Relaxed structures from a DFT study of Ti(cyclo[CCHCHCHCH]) adsorbed on Si-terminated TiSi(210) (axes b < c < a)

They can include metastable forms and reference structures, such as a clean host or a free molecule. Learned potentials proposed many of the starting structures, and made any amorphous part.

A slab (C5H4Si32Ti33), relaxed in rev-vdW-DF2 with the first 36 atoms held:
74
Lattice="10.9641 0 0 -4.5495 8.8918 0 0 0 25" pbc="T T F"
Si -0.157 1.901 6
Si 4.657 3.206 6
Si -2.432 6.347 6
Si 2.382 7.652 6
Ti 2.087 3.151 6.142
Ti 6.984 4.295 6.142
Ti -0.188 7.597 6.142
Ti 4.709 8.741 6.142
Ti 1.447 0.019 6.636
Ti 6.344 1.162 6.636
Ti -0.828 4.465 6.636
Ti 4.069 5.608 6.636
Si 3.774 1.107 6.778
Si 8.588 2.413 6.778
Si 1.499 5.553 6.778
Si 6.313 6.859 6.778
Si 8.401 0.67 8.426
Si 2.251 1.975 8.426
Si 6.126 5.116 8.426
Si -0.024 6.421 8.426
Ti -0.319 1.92 8.568
Ti 4.578 3.064 8.568
Ti -2.594 6.366 8.568
Ti 2.303 7.51 8.568
Ti 7.73 3.234 9.062
Ti 1.663 4.377 9.062
Ti 5.455 7.68 9.062
Ti -0.612 8.823 9.062
Si 6.182 1.181 9.204
Si -0.907 4.322 9.204
Si 3.907 5.627 9.204
Si -3.182 8.768 9.204
Si -0.155 0.744 10.852
Si 3.72 3.885 10.852
Si -2.43 5.19 10.852
Si 1.445 8.331 10.852
Ti 8.23 0.7 11.044
Ti 2.208 1.794 10.975
Ti 5.948 5.141 11.042
Ti -0.115 6.279 11.031
Ti 5.299 1.988 11.527
Ti -0.779 3.152 11.509
Ti 3.047 6.465 11.507
Ti -3.014 7.58 11.503
Si 7.599 3.129 11.639
Si 1.512 4.394 11.565
Si 5.353 7.58 11.614
Si -0.755 8.778 11.662
Si 1.256 2.651 13.12
Ti 1.337 8.331 13.348
Ti -0.182 0.581 13.39
Ti 3.501 3.869 13.449
Ti -2.457 5.042 13.366
Si 6.175 3.921 13.495
Si -0.935 7.133 13.538
Si 3.919 8.377 13.509
Ti 2.879 0.835 13.826
Ti 7.913 1.921 13.797
Ti 0.721 5.203 13.774
Ti 5.599 6.361 13.754
Si 5.334 1.766 14.228
Si 2.967 6.32 14.179
Si -3.193 7.567 14.177
Si -0.825 3.149 14.308
C 3.957 2.276 15.485
Ti 1.601 2.751 15.499
H 4.19 4.47 15.969
H 3.32 0.177 16.083
C 3.196 1.261 16.214
C 3.685 3.526 16.176
C 2.899 3.257 17.341
C 2.599 1.875 17.363
H 2.01 1.352 18.115
H 2.602 3.995 18.084

A slab (C5H4Si32Ti33), relaxed in rev-vdW-DF2 with the first 36 atoms held:
74
Lattice="10.9641 0 0 -4.5495 8.8918 0 0 0 25" pbc="T T F"
Si -0.157 1.901 6
Si 4.657 3.206 6
Si -2.432 6.347 6
Si 2.382 7.652 6
Ti 2.087 3.151 6.142
Ti 6.984 4.295 6.142
Ti -0.188 7.597 6.142
Ti 4.709 8.741 6.142
Ti 1.447 0.019 6.636
Ti 6.344 1.162 6.636
Ti -0.828 4.465 6.636
Ti 4.069 5.608 6.636
Si 3.774 1.107 6.778
Si 8.588 2.413 6.778
Si 1.499 5.553 6.778
Si 6.313 6.859 6.778
Si 8.401 0.67 8.426
Si 2.251 1.975 8.426
Si 6.126 5.116 8.426
Si -0.024 6.421 8.426
Ti -0.319 1.92 8.568
Ti 4.578 3.064 8.568
Ti -2.594 6.366 8.568
Ti 2.303 7.51 8.568
Ti 7.73 3.234 9.062
Ti 1.663 4.377 9.062
Ti 5.455 7.68 9.062
Ti -0.612 8.823 9.062
Si 6.182 1.181 9.204
Si -0.907 4.322 9.204
Si 3.907 5.627 9.204
Si -3.182 8.768 9.204
Si -0.155 0.744 10.852
Si 3.72 3.885 10.852
Si -2.43 5.19 10.852
Si 1.445 8.331 10.852
Ti 8.229 0.695 11.038
Ti 2.2 1.801 10.98
Ti 5.954 5.144 11.049
Ti -0.126 6.282 11.041
Ti 5.31 1.986 11.508
Ti -0.767 3.147 11.499
Ti 3.051 6.454 11.512
Ti -3.022 7.598 11.516
Si 7.606 3.13 11.616
Si 1.509 4.399 11.567
Si 5.347 7.584 11.621
Si -0.752 8.783 11.658
Si 1.264 2.683 13.144
Ti 3.54 3.853 13.373
Ti -2.473 4.999 13.372
Ti 1.329 8.33 13.356
Ti -0.195 0.595 13.454
Si 6.163 3.884 13.527
Si -0.928 7.117 13.524
Si 3.898 8.331 13.51
Ti 7.836 1.879 13.738
Ti 5.532 6.293 13.726
Ti 2.898 0.841 13.817
Ti 0.671 5.152 13.791
Si 5.25 1.796 14.172
Si -0.906 3.115 14.246
Si 2.939 6.233 14.204
Si -3.212 7.459 14.187
Ti 1.266 2.341 15.524
C -3.197 8.843 15.534
H 10.122 0.098 16.048
H 3.54 0.252 16.057
C 2.492 0.535 16.228
C 0.181 0.416 16.256
C 0.596 1.164 17.396
C 2.012 1.244 17.377
H -0.066 1.587 18.15
H 2.641 1.738 18.117

A slab (C5H4Si32Ti33, net moment 0.9 μB), relaxed in rev-vdW-DF2 with the first 36 atoms held:
74
Lattice="10.9641 0 0 -4.5495 8.8918 0 0 0 25" pbc="T T F"
Si -0.157 1.901 6
Si 4.657 3.206 6
Si -2.432 6.347 6
Si 2.382 7.652 6
Ti 2.087 3.151 6.142
Ti 6.984 4.295 6.142
Ti -0.188 7.597 6.142
Ti 4.709 8.741 6.142
Ti 1.447 0.019 6.636
Ti 6.344 1.162 6.636
Ti -0.828 4.465 6.636
Ti 4.069 5.608 6.636
Si 3.774 1.107 6.778
Si 8.588 2.413 6.778
Si 1.499 5.553 6.778
Si 6.313 6.859 6.778
Si 8.401 0.67 8.426
Si 2.251 1.975 8.426
Si 6.126 5.116 8.426
Si -0.024 6.421 8.426
Ti -0.319 1.92 8.568
Ti 4.578 3.064 8.568
Ti -2.594 6.366 8.568
Ti 2.303 7.51 8.568
Ti 7.73 3.234 9.062
Ti 1.663 4.377 9.062
Ti 5.455 7.68 9.062
Ti -0.612 8.823 9.062
Si 6.182 1.181 9.204
Si -0.907 4.322 9.204
Si 3.907 5.627 9.204
Si -3.182 8.768 9.204
Si -0.155 0.744 10.852
Si 3.72 3.885 10.852
Si -2.43 5.19 10.852
Si 1.445 8.331 10.852
Ti 8.232 0.694 11.045
Ti 2.189 1.807 10.996
Ti 5.954 5.141 11.038
Ti -0.121 6.292 11.04
Ti 5.326 1.997 11.505
Ti -0.76 3.149 11.516
Ti 3.049 6.453 11.524
Ti -3.017 7.59 11.5
Si 7.621 3.134 11.629
Si 1.512 4.383 11.567
Si 5.345 7.58 11.63
Si -0.758 8.812 11.698
Si 1.29 2.669 13.222
Ti -0.218 0.605 13.379
Ti 3.558 3.879 13.365
Ti -2.475 5.062 13.357
Ti 1.34 8.338 13.363
Si 6.178 3.902 13.513
Si -0.962 7.176 13.549
Si 3.904 8.349 13.549
Ti 0.661 5.246 13.726
Ti 7.887 1.905 13.77
Ti 5.583 6.333 13.767
Ti 2.893 0.864 14.035
Si 5.285 1.804 14.159
Si 2.947 6.238 14.234
Si -3.216 7.566 14.165
Si -0.865 3.179 14.281
Ti 1.497 3.124 15.615
C 2.5 1.216 16.132
H 0.399 0.439 16.408
C 1.181 1.127 16.727
H 4.182 2.589 16.744
C 3.161 2.248 16.907
C 1.023 2.113 17.73
C 2.258 2.81 17.846
H 0.122 2.31 18.309
H 2.464 3.629 18.534

A slab (C5H4Si32Ti33, net moment 0.4 μB), relaxed in rev-vdW-DF2 with the first 36 atoms held:
74
Lattice="10.9641 0 0 -4.5495 8.8918 0 0 0 25" pbc="T T F"
Si -0.157 1.901 6
Si 4.657 3.206 6
Si -2.432 6.347 6
Si 2.382 7.652 6
Ti 2.087 3.151 6.142
Ti 6.984 4.295 6.142
Ti -0.188 7.597 6.142
Ti 4.709 8.741 6.142
Ti 1.447 0.019 6.636
Ti 6.344 1.162 6.636
Ti -0.828 4.465 6.636
Ti 4.069 5.608 6.636
Si 3.774 1.107 6.778
Si 8.588 2.413 6.778
Si 1.499 5.553 6.778
Si 6.313 6.859 6.778
Si 8.401 0.67 8.426
Si 2.251 1.975 8.426
Si 6.126 5.116 8.426
Si -0.024 6.421 8.426
Ti -0.319 1.92 8.568
Ti 4.578 3.064 8.568
Ti -2.594 6.366 8.568
Ti 2.303 7.51 8.568
Ti 7.73 3.234 9.062
Ti 1.663 4.377 9.062
Ti 5.455 7.68 9.062
Ti -0.612 8.823 9.062
Si 6.182 1.181 9.204
Si -0.907 4.322 9.204
Si 3.907 5.627 9.204
Si -3.182 8.768 9.204
Si -0.155 0.744 10.852
Si 3.72 3.885 10.852
Si -2.43 5.19 10.852
Si 1.445 8.331 10.852
Ti 8.238 0.719 10.99
Ti 2.17 1.823 11.043
Ti 5.959 5.111 11.013
Ti -0.1 6.266 11.035
Ti 5.319 2.014 11.519
Ti -0.753 3.139 11.511
Ti 3.046 6.429 11.497
Ti -2.994 7.584 11.485
Si 1.513 4.337 11.625
Si 5.401 7.53 11.643
Si -0.751 8.808 11.614
Si 7.623 3.141 11.654
Si 3.843 8.358 13.202
Ti -0.275 0.629 13.399
Ti 3.563 3.93 13.367
Ti -2.467 5.091 13.35
Ti 1.303 8.395 13.368
Si 1.287 2.715 13.533
Si 6.167 3.976 13.549
Si -0.951 7.181 13.49
Ti 2.952 0.829 13.768
Ti 7.855 1.863 13.779
Ti 0.623 5.249 13.759
Ti 5.553 6.479 14.036
Si -3.159 7.635 14.134
Si 5.239 1.87 14.216
Si -0.958 3.191 14.192
Si 2.896 6.31 14.2
Ti 3.591 8.39 15.611
H 0.023 0.468 15.934
C 5.486 7.306 16.043
C 5.709 8.688 16.402
C 4.518 6.841 17.017
H 4.104 5.835 17.054
C 9.414 0.173 17.481
H 9.342 1.163 17.929
C 4.136 7.91 17.872
H 3.399 7.865 18.674

A slab (C5H4Si32Ti33, net moment 0.8 μB), relaxed in rev-vdW-DF2 with the first 36 atoms held:
74
Lattice="10.9641 0 0 -4.5495 8.8918 0 0 0 25" pbc="T T F"
Si -0.157 1.901 6
Si 4.657 3.206 6
Si -2.432 6.347 6
Si 2.382 7.652 6
Ti 2.087 3.151 6.142
Ti 6.984 4.295 6.142
Ti -0.188 7.597 6.142
Ti 4.709 8.741 6.142
Ti 1.447 0.019 6.636
Ti 6.344 1.162 6.636
Ti -0.828 4.465 6.636
Ti 4.069 5.608 6.636
Si 3.774 1.107 6.778
Si 8.588 2.413 6.778
Si 1.499 5.553 6.778
Si 6.313 6.859 6.778
Si 8.401 0.67 8.426
Si 2.251 1.975 8.426
Si 6.126 5.116 8.426
Si -0.024 6.421 8.426
Ti -0.319 1.92 8.568
Ti 4.578 3.064 8.568
Ti -2.594 6.366 8.568
Ti 2.303 7.51 8.568
Ti 7.73 3.234 9.062
Ti 1.663 4.377 9.062
Ti 5.455 7.68 9.062
Ti -0.612 8.823 9.062
Si 6.182 1.181 9.204
Si -0.907 4.322 9.204
Si 3.907 5.627 9.204
Si -3.182 8.768 9.204
Si -0.155 0.744 10.852
Si 3.72 3.885 10.852
Si -2.43 5.19 10.852
Si 1.445 8.331 10.852
Ti 8.233 0.695 11.038
Ti 2.157 1.835 11.026
Ti -0.099 6.263 11.034
Ti 5.954 5.136 11.05
Ti 5.315 2.001 11.531
Ti -0.752 3.141 11.509
Ti 3.049 6.437 11.527
Ti -3.015 7.6 11.546
Si 7.617 3.132 11.632
Si 1.518 4.35 11.646
Si 5.353 7.579 11.64
Si -0.761 8.811 11.617
Ti -2.496 5.058 13.344
Ti 1.353 8.301 13.271
Ti -0.237 0.641 13.351
Ti 3.586 3.91 13.362
Si -0.959 7.126 13.409
Si 1.305 2.718 13.526
Si 3.915 8.35 13.536
Si 6.178 3.896 13.552
Ti 2.932 0.788 13.826
Ti 7.863 1.886 13.777
Ti 0.659 5.291 13.81
Ti 5.551 6.318 13.781
Si 5.232 1.771 14.2
Si -0.938 3.182 14.19
Si 2.96 6.267 14.226
Si -3.279 7.594 14.315
Ti 0.071 8.485 15.565
C -2.206 8.091 15.838
H 2.153 1.444 16.046
C 2.642 0.509 16.353
H -1.473 6.08 16.537
C -1.451 7.161 16.654
C 3.54 0.375 17.463
C -0.764 7.884 17.669
H 3.942 1.198 18.051
H -0.159 7.452 18.463
